Relaxed surfaces of HfMg4W2O12 (R-3)

Miller indices refer to the conventional cell with roughly a = 5.1 Å, c = 27.1 Å. A slab's termination, or an adsorbate's site, needn't be the most stable one. Unless it was free, the lattice is the bulk crystal's, which may come from another functional.

A (0001) slab (2 Hf, 8 Mg, 24 O and 4 W atoms), relaxed in r2SCAN:
38
Lattice="5.0887 0 0 -2.5443 4.4069 0 0 0 32.6246" pbc="T T F"
O 0.912 1.629 8.324
O -1.589 2.803 8.324
O 0.677 4.382 8.324
Mg 0 0 8.859
W 0 2.938 9.182
Mg 2.544 1.469 9.609
O -0.674 1.441 10.42
O 1.633 3.102 10.42
O -0.959 4.27 10.42
Hf 0 0 11.779
O 3.392 0.158 12.978
O 0.985 1.391 12.978
O 3.256 2.859 12.978
Mg 0 2.938 13.758
W 2.544 1.469 14.14
O 1.869 0 15.142
O -0.935 1.619 15.142
O 1.61 2.788 15.142
Mg 0 0 16.025
Mg 0 2.938 16.599
O 3.479 0.15 17.482
O 0.935 1.319 17.482
O 3.219 2.938 17.482
W 2.544 1.469 18.485
Mg 0 0 18.866
O 1.832 0.079 19.647
O 4.104 1.547 19.647
O 1.697 2.78 19.647
Hf 0 2.938 20.846
O 0.674 1.497 22.205
O -1.585 3.075 22.205
O 0.911 4.242 22.205
Mg 2.544 1.469 23.015
W 0 0 23.442
Mg 0 2.938 23.766
O 1.589 0.135 24.301
O 4.177 1.308 24.301
O 1.867 2.963 24.301
